Crystal record: Ca3AlAsO3 (P63/mmc)

Ca3AlAsO3 was derived from Ca3BSbO3 (P63/mmc; itself a constructed crystal) by replacing Sb by As, then replacing B by Al.

The geometry is from r2SCAN (500 eV cutoff) under symmetry constraints. Single-point runs followed with the hybrid HSE06. Values from PBEsol and the machine-learned potential MACE-MPA-0 follow a separate relaxation.

Computing times, on virtual CPUs of a shared AMD EPYC server
Method | k-points | One run
r2SCAN | 6×6×2 | 44 s on 1 CPU
PBEsol | 6×6×2 | 28 s on 1 CPU
r2SCAN+D4 | 6×6×2 | 27 s on 1 CPU
HSE06 | 4×4×1 | 46 s on 1 CPU
DD-RSH-CAM | 4×4×1 | 86 s on 1 CPU
MACE-MPA-0 | n/a | under 1 s on 1 CPU
One run is the wall time to compute the 16-atom cell from scratch, at fixed geometry with those k-points, plus any analysis of its bands, orbitals and charges, which differs between methods. One run of DD-RSH-CAM leaves out the run for its permittivity.

A machine-learned potential finds that this structure, once disturbed, distorts and gains at least 40 meV per atom.

Property | r2SCAN | HSE06 | PBEsol | MACE-MPA-0
Band gap (eV) | 1.37 | 1.63 | 0.81 | n/a
Formation energy (eV/atom) | −2.474 | n/a | −2.265 | −2.335
Volume per atom (Å³) | 19.62 | n/a | 19.30 | 19.80
Harmonic-mean electron mass (m_e) | 0.210 | n/a | 0.155 | n/a
Harmonic-mean hole mass (m_e) | 0.60 | n/a | 0.49 | n/a
Long-wavelength refractive index | 2.33 | n/a | n/a | n/a
Highest TO phonon at Γ (cm⁻¹) | 986 | n/a | 960 | 924

In r2SCAN the gap is direct; the valence edge is mainly As p; the conduction edge is mainly Ca s.

At 0 K, r2SCAN finds it unstable, with imaginary vibration at the zone centre (down to 198i cm⁻¹).

Hexagonal, P63/mmc (No. 194), with a = 5.543 Å, c = 11.798 Å
Al 2c (1/3, 2/3, 1/4)
O 6h (0.5066, 0.0133, 1/4)
Ca 2b (0, 0, 1/4), 4f (2/3, 1/3, 0.1093)
As 2a (0, 0, 0)